Relaxed structures: P63/mmc MoS2(0001) on I-42d CuBS2(110)

7 cells of MoS2(0001) on 2 of CuBS2(110), with [1-100] along [1-11]; the film is strained by +4.0% and −0.2% in the plane and −0.5% along its normal. The learned potential PET-MAD placed the film on the substrate, for up to three pairs of terminations. DFT then relaxed up to 6 Å on each side of the interface, with the rest of the substrate held and the rest of the film rigid, and the same atoms of each slab alone.

The interface (22 B, 22 Cu, 28 Mo and 100 S atoms), relaxed in r2SCAN+rVV10:
172
Lattice="5.7163 0 0 -2.7754 11.0907 0 0 0 56" pbc="T T F"
S 1.771 0.598 6.54
S 0.383 6.143 6.54
S 4.419 3.592 7.165
S 3.031 9.137 7.165
Cu 2.413 2.559 7.328
Cu 1.025 8.105 7.328
B -0.969 5.457 7.47
B -2.356 11.002 7.47
Cu 2.653 0.029 8.567
S 4.896 0.784 8.566
Cu 1.266 5.575 8.567
S 3.508 6.33 8.566
B -0.667 2.723 8.762
B -2.055 8.269 8.762
S 1.162 3.327 8.986
S -0.226 8.872 8.986
S 4.027 3.298 10.338
S 2.64 8.843 10.338
B 2.168 2.778 10.536
Cu 4.332 5.52 10.539
B 0.781 8.323 10.536
Cu 2.944 11.065 10.539
S 2.088 0.84 10.69
S 0.7 6.385 10.69
S 1.391 3.612 12.098
S 0.003 9.158 12.098
B 2.858 0 12.284
Cu -0.694 2.773 12.284
B 1.47 5.545 12.284
Cu -2.082 8.318 12.284
S 4.714 0.547 12.47
S 3.326 6.092 12.47
S 1.856 0.547 13.857
S 0.468 6.092 13.857
B 0 0 14.043
Cu 2.164 2.773 14.043
B -1.388 5.545 14.043
Cu 0.777 8.318 14.043
S 4.249 3.612 14.229
S 2.861 9.158 14.229
S 4.943 0.84 15.616
S 3.555 6.385 15.616
Cu 2.858 0 15.802
B -0.694 2.773 15.802
Cu 1.47 5.545 15.802
B -2.082 8.318 15.802
S 1.162 3.319 15.988
S -0.226 8.865 15.988
S 4.02 3.319 17.374
S 2.632 8.865 17.374
Cu 0 0 17.56
B 2.164 2.773 17.56
Cu -1.388 5.545 17.56
B 0.777 8.318 17.56
S 2.085 0.84 17.746
S 0.697 6.385 17.746
S 1.391 3.612 19.133
S 0.003 9.158 19.133
B 2.858 0 19.319
Cu -0.694 2.773 19.319
B 1.47 5.545 19.319
Cu -2.082 8.318 19.319
S 4.714 0.547 19.505
S 3.326 6.092 19.505
S 1.856 0.543 20.914
S 0.468 6.087 20.915
Cu 2.176 2.777 21.071
B 4.322 5.531 21.068
Cu 0.79 8.322 21.069
B 2.934 11.077 21.07
S 4.26 3.602 21.259
S 2.874 9.15 21.258
S 4.94 0.836 22.63
S 3.547 6.382 22.622
B -0.646 2.77 22.835
B -2.031 8.315 22.831
Cu 2.782 0.184 23.048
S 1.188 3.398 23.027
S -0.195 8.939 23.027
Cu 1.392 5.734 23.057
B 2.346 2.38 24.094
B 0.959 7.921 24.102
Cu -1.183 5.359 24.336
Cu -2.555 10.902 24.346
S 4.066 3.154 24.435
S 2.688 8.692 24.432
S 2.006 0.908 25.042
S 0.597 6.45 25.045
S 4.902 1.114 27.94
S 2.058 2.716 27.951
S -0.782 4.3 27.955
S 2.099 5.875 27.977
S -0.771 7.462 27.975
S 2.1 9.037 27.964
S -0.749 10.604 27.969
Mo 1.082 1.122 29.481
Mo 3.956 2.707 29.481
Mo 1.111 4.294 29.499
Mo 3.982 5.876 29.509
Mo 1.13 7.459 29.505
Mo -1.723 9.041 29.512
Mo 1.151 10.629 29.492
S 4.906 1.123 31.018
S 2.063 2.699 31.021
S -0.785 4.279 31.031
S 2.084 5.871 31.042
S -0.764 7.457 31.046
S 2.096 9.047 31.039
S -0.744 10.634 31.032
S 1.039 1.128 34.13
S 3.909 2.712 34.13
S 1.062 4.297 34.13
S 3.932 5.881 34.13
S 1.086 7.465 34.13
S -1.76 9.05 34.13
S 1.11 10.634 34.13
Mo 4.858 1.126 35.671
Mo 2.012 2.711 35.671
Mo -0.834 4.295 35.671
Mo 2.036 5.88 35.671
Mo -0.811 7.464 35.671
Mo 2.059 9.048 35.671
Mo -0.787 10.633 35.671
S 1.038 1.127 37.212
S 3.908 2.712 37.212
S 1.062 4.296 37.212
S 3.932 5.88 37.212
S 1.085 7.465 37.212
S -1.761 9.049 37.212
S 1.109 10.634 37.212
S 4.858 1.136 40.307
S 2.011 2.72 40.307
S -0.835 4.304 40.307
S 2.035 5.889 40.307
S -0.812 7.473 40.307
S 2.058 9.057 40.307
S -0.788 10.642 40.307
Mo 1.038 1.136 41.847
Mo 3.908 2.72 41.847
Mo 1.062 4.305 41.847
Mo 3.932 5.889 41.847
Mo 1.086 7.474 41.847
Mo -1.761 9.058 41.847
Mo 1.109 10.642 41.847
S 4.858 1.133 43.388
S 2.012 2.718 43.388
S -0.834 4.302 43.388
S 2.036 5.887 43.388
S -0.811 7.471 43.388
S 2.059 9.055 43.388
S -0.787 10.64 43.388
S 1.036 1.132 46.439
S 3.906 2.717 46.439
S 1.059 4.301 46.439
S 3.929 5.886 46.439
S 1.083 7.47 46.439
S -1.763 9.054 46.439
S 1.107 10.639 46.439
Mo 4.856 1.129 47.98
Mo 2.01 2.713 47.98
Mo -0.837 4.298 47.98
Mo 2.033 5.882 47.98
Mo -0.813 7.466 47.98
Mo 2.057 9.051 47.98
Mo -0.789 10.635 47.98
S 1.036 1.131 49.52
S 3.906 2.716 49.52
S 1.059 4.3 49.52
S 3.929 5.884 49.52
S 1.083 7.469 49.52
S -1.763 9.053 49.52
S 1.107 10.638 49.52

The strained slab of P63/mmc MoS2(0001) alone (28 Mo and 56 S atoms), relaxed in r2SCAN+rVV10:
84
Lattice="5.7163 0 0 -2.7754 11.0907 0 0 0 34.56" pbc="T T F"
S 4.889 1.123 6.508
S 2.043 2.707 6.508
S -0.803 4.291 6.508
S 2.067 5.876 6.508
S -0.78 7.461 6.508
S 2.09 9.045 6.508
S -0.756 10.63 6.508
Mo 1.068 1.125 8.044
Mo 3.938 2.71 8.044
Mo 1.092 4.294 8.044
Mo 3.962 5.878 8.044
Mo 1.116 7.463 8.044
Mo -1.73 9.047 8.044
Mo 1.139 10.632 8.044
S 4.89 1.123 9.58
S 2.043 2.707 9.58
S -0.803 4.291 9.58
S 2.067 5.875 9.58
S -0.779 7.46 9.58
S 2.091 9.045 9.58
S -0.756 10.629 9.58
S 1.067 1.133 12.65
S 3.937 2.718 12.65
S 1.091 4.302 12.65
S 3.961 5.886 12.65
S 1.115 7.471 12.65
S -1.732 9.055 12.65
S 1.138 10.639 12.65
Mo 4.887 1.132 14.191
Mo 2.041 2.716 14.191
Mo -0.806 4.3 14.191
Mo 2.064 5.885 14.191
Mo -0.782 7.469 14.191
Mo 2.088 9.053 14.191
Mo -0.758 10.638 14.191
S 1.067 1.133 15.732
S 3.937 2.717 15.732
S 1.09 4.301 15.732
S 3.96 5.886 15.732
S 1.114 7.47 15.732
S -1.732 9.054 15.732
S 1.138 10.639 15.732
S 4.886 1.141 18.826
S 2.04 2.725 18.826
S -0.806 4.31 18.826
S 2.063 5.894 18.826
S -0.783 7.478 18.826
S 2.087 9.063 18.826
S -0.759 10.647 18.826
Mo 1.067 1.141 20.366
Mo 3.937 2.726 20.366
Mo 1.091 4.31 20.366
Mo 3.961 5.894 20.366
Mo 1.114 7.479 20.366
Mo -1.732 9.063 20.366
Mo 1.138 10.648 20.366
S 4.887 1.139 21.908
S 2.041 2.723 21.908
S -0.806 4.307 21.908
S 2.064 5.892 21.908
S -0.782 7.476 21.908
S 2.088 9.061 21.908
S -0.758 10.645 21.908
S 1.065 1.138 24.959
S 3.934 2.722 24.959
S 1.088 4.306 24.959
S 3.958 5.891 24.959
S 1.112 7.475 24.959
S -1.735 9.059 24.959
S 1.135 10.644 24.959
Mo 4.885 1.134 26.499
Mo 2.038 2.718 26.499
Mo -0.808 4.303 26.499
Mo 2.062 5.887 26.499
Mo -0.784 7.471 26.499
Mo 2.086 9.056 26.499
Mo -0.761 10.64 26.499
S 1.065 1.136 28.039
S 3.935 2.721 28.039
S 1.088 4.305 28.039
S 3.958 5.89 28.039
S 1.112 7.474 28.039
S -1.735 9.058 28.039
S 1.135 10.643 28.039
